Relaxed structures from a DFT study of interstitial O near the interface of SiO2 on Si3N4

They can include metastable forms and reference structures, such as a clean host or a free molecule. Learned potentials proposed many of the starting structures, and made any amorphous part.

A periodic cell (H22N162O151Si194, charge -2), relaxed in HSE06:
529
Lattice="11.3 11.3 0 -11.3 11.3 0 0.0291 0.0511 25.4063" pbc="T T T"
O -5.003 10.133 0.139
O 6.306 10.135 0.139
Si -4.438 8.611 0.242
Si 6.867 8.613 0.24
Si -8.08 9.716 0.306
Si 3.214 9.719 0.3
O -0.807 10.583 0.344
O 10.493 10.574 0.333
N 1.792 17.75 0.342
O -2.296 5.903 0.36
N 1.792 6.466 0.357
N -0.583 7.868 0.444
O -2.289 17.184 0.365
N -0.575 19.153 0.44
Si -1.661 2.249 0.701
Si -1.669 13.537 0.696
O 4.994 5.917 0.805
N -7.11 8.355 0.819
N 4.196 8.361 0.808
O 4.992 17.211 0.805
N 1.679 9.261 0.883
O -0.213 14.229 0.917
N 1.679 20.556 0.87
O -0.211 2.944 0.95
Si 1.161 13.314 1.042
Si 1.158 2.02 1.073
N -7.519 11.135 1.087
N 3.78 11.134 1.086
Si -5.176 16.093 1.099
Si 6.128 16.093 1.095
N -2.992 3.094 1.298
Si 3.479 3.831 1.346
Si -5.788 10.904 1.286
Si 5.511 10.902 1.283
N -2.994 14.389 1.302
Si 3.485 15.121 1.325
Si -1.293 6.617 1.413
Si -1.287 17.901 1.413
N -5.028 12.331 1.629
N 6.274 12.328 1.622
O -8.743 13.841 1.697
O 2.559 13.834 1.671
N -6.211 14.81 1.741
N 5.094 14.805 1.73
N -4.675 7.955 1.829
N 6.63 7.955 1.826
N -2.033 12.168 1.848
N 9.267 12.168 1.83
Si -0.674 11.127 1.9
Si 10.623 11.124 1.89
N -0.097 5.512 2.01
Si 1.524 6.136 1.98
N -0.091 16.796 2.006
Si 1.529 17.422 1.966
Si -3.521 12.893 2.091
Si 7.78 12.894 2.079
N 0.68 0.878 2.221
N 0.681 12.186 2.213
N 2.72 16.254 2.332
N 2.713 4.964 2.351
N -4.186 5.281 2.437
Si -6.266 8.411 2.378
Si 5.035 8.408 2.373
N -4.184 16.576 2.437
Si 1.312 9.194 2.583
Si 1.31 20.487 2.57
Si 5.523 13.447 2.726
Si -5.777 13.451 2.734
Si -3.261 3.892 2.808
N 5.207 10.048 2.797
N -6.093 10.051 2.8
Si -3.257 15.188 2.813
N -2.148 7.116 2.897
N -0.307 9.771 2.867
Si -7.541 11.017 2.886
Si 3.759 11.015 2.888
N -2.144 18.401 2.895
H -1.021 20.345 2.938
N -0.311 21.064 2.853
Si -3.901 6.924 2.959
H -1.019 9.055 2.955
Si -3.9 18.218 2.954
N 1.483 7.545 3.085
N 1.482 18.837 3.067
N -4.221 13.843 3.421
N 7.08 13.842 3.411
Si -0.321 4.628 3.468
H 3.624 6.885 3.471
N -8.915 10.18 3.508
N 2.387 10.184 3.52
Si -0.313 15.913 3.465
H 3.634 18.178 3.481
N -6.989 12.562 3.639
N 4.315 12.559 3.632
N 0.871 3.428 3.748
N -1.811 3.859 3.745
N -6.892 7.487 3.693
N 4.411 7.476 3.684
N 0.884 14.721 3.739
N -1.803 15.143 3.744
Si 0.71 1.696 3.832
Si 0.716 12.99 3.834
Si 2.389 15.532 3.846
Si 2.376 4.241 3.864
H -1.561 1.909 4.119
H -1.562 13.16 4.128
N -0.837 1.283 4.436
Si -1.638 6.739 4.538
N -0.818 12.577 4.475
Si -1.635 18.014 4.534
N -0.136 6.01 4.644
N -4.47 7.396 4.576
N 6.829 7.369 4.573
N -0.128 17.297 4.639
N 2.414 5.668 4.741
Si 1.352 6.926 4.737
N 2.427 16.963 4.719
Si 1.357 18.215 4.717
N -9.335 12.442 4.895
N 1.973 12.441 4.897
N 3.424 3.525 5.005
N 3.444 14.822 4.987
N -2.859 5.58 5.109
Si -9.403 10.717 5.096
Si 1.898 10.719 5.116
Si -7.773 13.162 5.113
Si 3.535 13.157 5.112
N -2.847 16.852 5.115
Si -6.048 7.213 5.164
Si 5.246 7.196 5.159
H -3.887 13.764 5.237
H 7.427 13.772 5.193
Si -2.273 4.045 5.462
Si -2.258 15.315 5.468
N 0.34 10.425 5.706
N 0.329 21.72 5.663
N -2.025 7.803 5.848
Si -0.99 11.63 5.837
Si 10.283 11.614 5.772
N -2.032 19.084 5.831
Si -3.505 6.876 5.923
Si -3.507 18.146 5.915
Si 3.307 4.995 5.975
N 4.875 5.655 6.016
N -3.23 14.015 5.981
N 8.069 14.027 5.95
Si 3.319 16.289 5.954
N 4.878 16.97 6.01
N 1.869 7.704 6.217
N -8.221 10.15 6.233
N 3.083 10.147 6.242
N 1.874 19 6.194
N -2.356 10.697 6.313
N 8.922 10.688 6.259
H -0.464 5.041 6.37
H -5.743 10.677 6.437
H -0.422 16.28 6.365
N 5.071 8.268 6.542
H 5.545 10.668 6.453
N -6.224 8.284 6.551
N -1.099 15.583 6.646
N -1.128 4.331 6.653
N -7.118 12.84 6.687
N 4.189 12.836 6.684
Si -7.934 8.529 6.788
Si 3.366 8.531 6.802
Si -1.973 9.098 6.923
Si -2.004 20.393 6.878
Si -7.017 11.138 6.979
Si 4.274 11.136 7.001
N -0.564 0.864 7.301
N 2.285 5.19 7.383
N -4.29 6.568 7.39
Si 0.38 10.645 7.421
N -0.538 12.153 7.375
N 2.288 16.471 7.354
Si -5.498 16.568 7.434
Si 5.804 16.581 7.425
N -4.29 17.851 7.383
Si 0.356 21.952 7.372
Si 7.474 13.797 7.541
Si -3.807 13.786 7.585
N 6.076 14.856 7.636
N 7.701 9.164 7.718
Si 7.981 10.903 7.739
N -5.223 14.842 7.663
Si 1.842 18.095 7.729
Si 1.836 6.816 7.763
Si 6.338 8.132 7.836
N -3.583 9.167 7.756
Si -3.287 10.905 7.796
Si -4.955 8.151 7.856
N -4.491 12.171 7.937
N 6.806 12.18 7.902
N -0.541 20.594 7.929
N -0.511 9.282 7.978
N -9.668 11.524 8.13
Si -6.618 13.856 8.097
Si 4.694 13.855 8.09
Si -1.039 3.815 8.242
N 1.654 11.5 8.181
Si -1.015 15.069 8.24
N 0.591 3.172 8.254
N 3.18 7.712 8.331
N 0.615 14.438 8.27
N 3.173 19.001 8.311
Si 0.534 1.51 8.399
N -2.363 2.731 8.482
Si 0.553 12.776 8.52
N -2.341 14.001 8.519
Si 1.957 4.08 8.637
Si 1.973 15.36 8.618
N 4.219 10.846 8.716
N -7.091 10.857 8.701
N 4.907 5.547 8.841
N 4.917 16.861 8.836
N -8.033 14.402 8.879
N 3.296 14.41 8.875
N 0.584 18.264 8.907
N 0.606 6.979 8.967
N -2.394 11.165 9.231
N 8.894 11.174 9.166
Si -5.636 11.68 9.244
Si 5.666 11.675 9.233
Si 0.237 19.912 9.279
Si -6.988 7.034 9.426
Si 4.311 7.023 9.445
N 5.655 8.127 9.443
Si 0.271 8.637 9.364
Si -8.714 10.986 9.429
N -5.672 8.162 9.457
Si 2.592 10.99 9.507
N -1.071 4.876 9.58
Si 9.41 12.776 9.557
N -1.075 16.178 9.551
H -6.039 16.28 9.601
H 5.263 16.288 9.595
Si -1.854 12.769 9.651
N -6.216 13.165 9.712
N 5.122 13.174 9.697
N 1.68 20.864 9.847
N -0.214 1.287 9.953
N 1.691 9.575 9.952
H -1.943 4.909 10.086
N -0.174 12.601 10.076
N 1.72 16.162 10.127
N 1.696 4.832 10.167
Si 0.247 5.766 10.213
H -1.865 16.04 10.163
Si 0.25 17.051 10.169
N 6.498 10.643 10.262
N -4.84 10.653 10.297
Si -7.744 13.613 10.42
Si 3.578 13.594 10.414
Si -3.265 11.209 10.698
Si 8.069 11.199 10.657
N -8.904 12.31 10.661
N 2.453 12.312 10.676
Si -5.426 9.147 10.848
Si 5.931 9.119 10.817
N -0.415 8.705 10.922
N 8.432 12.906 10.938
N -0.411 19.991 10.863
N 3.861 6.49 11.026
N -2.957 12.911 10.953
N 3.871 17.818 11.005
H -2.509 18.334 11.012
H -2.509 7.043 11.052
Si 2.939 16.343 11.308
Si 0.634 0.884 11.362
Si 2.909 5.041 11.355
Si 1.151 20.531 11.443
Si 1.12 9.307 11.57
Si 0.664 12.285 11.637
N -7.652 14.792 11.715
N 3.657 14.803 11.678
Si -1.338 18.838 11.739
N -0.136 6.27 11.839
Si -1.338 7.555 11.781
N -0.133 17.564 11.796
O -4.242 8.77 11.925
O 7.148 8.787 11.879
N 4.572 9.103 11.876
N -6.83 9.168 11.902
N 8.746 10.815 12.214
Si -7.555 7.641 12.3
Si 3.748 7.65 12.304
N -10.386 10.695 12.252
N -2.635 10.841 12.269
N 2.043 8.044 12.4
N 0.838 10.732 12.386
N 2.021 19.346 12.379
Si 9.062 12.534 12.463
Si -2.328 12.586 12.503
N -0.725 13.13 12.546
N -0.524 1.644 12.575
O 2.258 16.789 12.721
O 2.216 5.439 12.777
Si 1.149 6.659 12.939
O 5.548 16.032 12.941
Si 1.136 17.934 12.898
Si -3.863 9.965 13.013
Si 7.482 9.989 12.971
N -5.243 11.064 13.042
N 6.121 11.096 12.98
O -5.722 16.041 12.993
Si 4.667 10.214 13.244
O 3.282 10.955 13.249
N -1.727 8.174 13.326
Si -6.704 10.226 13.309
Si -6.82 14.853 13.274
Si 4.42 14.859 13.268
N -1.686 19.443 13.302
O 1.469 12.741 13.393
O -8.064 11.088 13.499
H -1.096 20.237 13.524
H -1.076 8.91 13.597
O 7.987 13.028 13.604
O -6.014 13.515 13.614
N -6.673 7.059 13.741
O -3.389 13.041 13.673
O 5.303 13.564 13.659
N 4.596 7.065 13.773
Si -9.628 10.744 13.774
Si -5.333 5.954 13.909
Si 5.956 6.004 13.941
O -3.888 6.749 13.905
Si 1.775 11.009 13.918
Si 6.466 12.491 13.919
Si 0.132 13.596 13.922
O -3.898 18.095 13.874
Si -4.871 12.457 13.968
Si 0.098 1.906 14.123
O 1.136 3.126 14.241
O 0.711 15.096 14.157
O 0.772 6.925 14.494
Si -2.917 7.938 14.52
O 1.078 9.527 14.499
O 3.385 15.163 14.515
O 0.803 18.209 14.469
Si -2.905 19.256 14.489
O 3.556 3.772 14.631
N 7.623 9.488 14.609
O -10.364 11.902 14.584
N -3.757 9.441 14.653
O 1.438 20.743 14.672
N 4.925 9.576 14.845
N -6.475 9.54 14.894
O -0.88 13.187 15.105
O -1.08 2.118 15.189
Si -6.811 7.914 15.233
Si 4.422 8.005 15.223
Si 1.922 15.004 15.294
O 6.138 16.447 15.316
Si 2.219 3.311 15.444
Si 1.346 8.213 15.367
O 6.428 11.862 15.43
O -5.134 16.554 15.369
Si 1.491 19.325 15.434
O 2.198 11.395 15.457
O -4.956 11.827 15.477
Si -5.036 10.184 15.618
Si 6.336 10.224 15.586
O 2.905 7.916 15.685
O 3.012 18.954 15.802
O -2.215 7.746 15.963
O 1.673 13.614 15.985
O -2.251 19.066 15.951
O -8.882 13.182 16.248
O -5.721 7.374 16.334
O 5.406 7.429 16.405
O 1.479 16.138 16.433
O 1.536 4.376 16.501
Si -5.001 5.951 16.701
Si -0.883 13.173 16.715
Si -1.044 1.954 16.788
O -0.826 5.763 16.846
Si -5.11 17.352 16.766
O 0.712 8.258 16.853
Si 1.726 12.003 16.893
O -1.047 17.027 16.866
O 0.795 19.53 16.872
O -2.432 12.897 17.115
O 0.106 0.929 17.247
Si -2.027 6.767 17.231
O -5.153 9.926 17.224
O 6.286 9.969 17.198
O 0.1 12.023 17.209
O 8.788 12.791 17.197
O -3.502 6.073 17.297
Si -2.132 18.131 17.261
Si 0.199 4.659 17.416
Si -9.591 12.176 17.36
O -0.533 14.59 17.391
Si 0.134 16.039 17.366
O -3.652 17.578 17.437
O -0.696 3.33 17.517
O -9.311 10.552 17.47
O 1.983 10.473 17.718
O -5.902 16.406 17.767
O 5.5 16.391 17.768
Si 1.172 9.188 18.128
O 2.504 12.867 18.085
Si 1.233 20.531 18.084
O 4.886 14.005 18.359
O -6.608 14.077 18.407
Si -3.262 13.085 18.463
O -4.011 14.534 18.528
Si 5.917 10.729 18.588
Si -5.431 10.772 18.579
O -4.398 11.978 18.603
Si 8.034 13.059 18.586
O 7.4 14.55 18.63
O -1.709 7.431 18.687
O 4.467 11.381 18.712
O -6.885 11.461 18.727
O -9.023 12.836 18.728
Si -5.478 15.192 18.727
Si 5.905 15.179 18.741
O -1.671 18.854 18.653
O -0.256 9.6 18.802
O 6.909 11.966 18.764
O -0.17 20.997 18.752
O 0.56 5.06 18.927
Si 3.856 12.87 18.886
O 0.398 16.462 18.899
Si -7.461 12.916 19.131
O 1.996 8.217 19.195
O 2.109 19.67 19.174
Si -1.368 8.759 19.575
Si -1.298 20.154 19.551
O -2.259 12.792 19.694
O -2.78 9.506 19.791
O 8.614 9.618 19.815
O 9.105 12.772 19.756
O 6.093 9.774 19.899
O -5.281 9.858 19.916
O 3.832 6.503 20.23
O -5.513 15.894 20.181
O 5.81 15.904 20.18
O 3.848 17.84 20.191
O 3.675 13.321 20.441
Si 0.726 4.907 20.52
Si 2.478 7.388 20.489
Si 0.644 16.281 20.47
Si 2.509 18.735 20.457
O 1.701 15.077 20.639
O 1.826 3.738 20.731
O -7.387 13.345 20.686
Si -3.962 9.813 20.853
Si 7.388 9.821 20.864
O 1.314 17.712 20.907
O 1.322 6.342 21.001
Si 4.828 16.848 21.046
Si 4.854 5.563 21.078
O -0.776 8.664 21.105
O -0.669 20.025 21.058
Si -2.342 12.259 21.212
O -0.662 4.484 21.302
Si 8.974 12.254 21.279
Si 3.014 14.465 21.345
O -0.71 15.865 21.321
Si 3.131 3.19 21.51
O -3.646 11.295 21.483
O 7.664 11.297 21.53
O -1.083 11.318 21.588
O 2.855 8.398 21.719
O 10.244 11.336 21.661
O 2.873 19.72 21.709
O 3.924 15.736 21.806
O 4.01 4.479 21.948
O -5.562 6.45 22.021
O 5.793 6.49 21.992
O -4.114 8.672 21.999
O 7.276 8.675 22.009
O -2.348 13.666 22.027
Si -0.494 9.913 22.126
O 8.949 13.663 22.085
Si -0.447 21.227 22.151
O 1.089 10.21 22.345
O 1.13 21.538 22.379
Si -1.271 3.514 22.483
Si -1.293 14.827 22.461
O 2.599 13.715 22.7
O -8.642 13.731 22.831
Si -4.535 7.358 22.869
Si 6.808 7.373 22.873
Si 2.167 9.169 22.948
O -0.023 2.66 23.033
O -0.042 13.979 23.009
Si 2.197 20.471 22.958
O -3.239 6.46 23.272
O -3.213 17.761 23.291
O -1.182 9.467 23.517
O -1.152 20.722 23.511
Si 1.407 14.217 23.636
Si 1.407 2.92 23.694
O -1.981 4.313 23.704
O -2.014 15.58 23.706
O 1.474 15.893 23.727
O 1.453 4.596 23.765
O 1.261 8.123 23.802
O 1.283 19.419 23.792
O 3.673 6.524 24.019
O 3.677 17.821 24.013
O -8.072 9.795 24.059
O 3.195 9.804 24.053
Si -2.978 5.354 24.44
N -5.199 7.765 24.399
N 6.11 7.769 24.392
Si -2.98 16.639 24.448
Si 2.534 5.491 24.596
Si 2.54 16.779 24.577
H -1.784 13.09 24.738
H 9.546 13.115 24.736
O 1.51 1.871 24.926
O 1.534 13.191 24.888
O -4.382 4.755 25.033
O -4.39 16.054 25.037
Si -6.602 7.148 25.145
Si 4.704 7.152 25.139
Si -1.347 9.266 25.101
Si -1.338 20.55 25.098
O 3.35 4.229 25.205
O 3.363 15.521 25.183
Si 1.071 7.984 25.393
O -2.864 8.876 25.368
O 8.442 8.87 25.357
Si 1.078 19.273 25.383
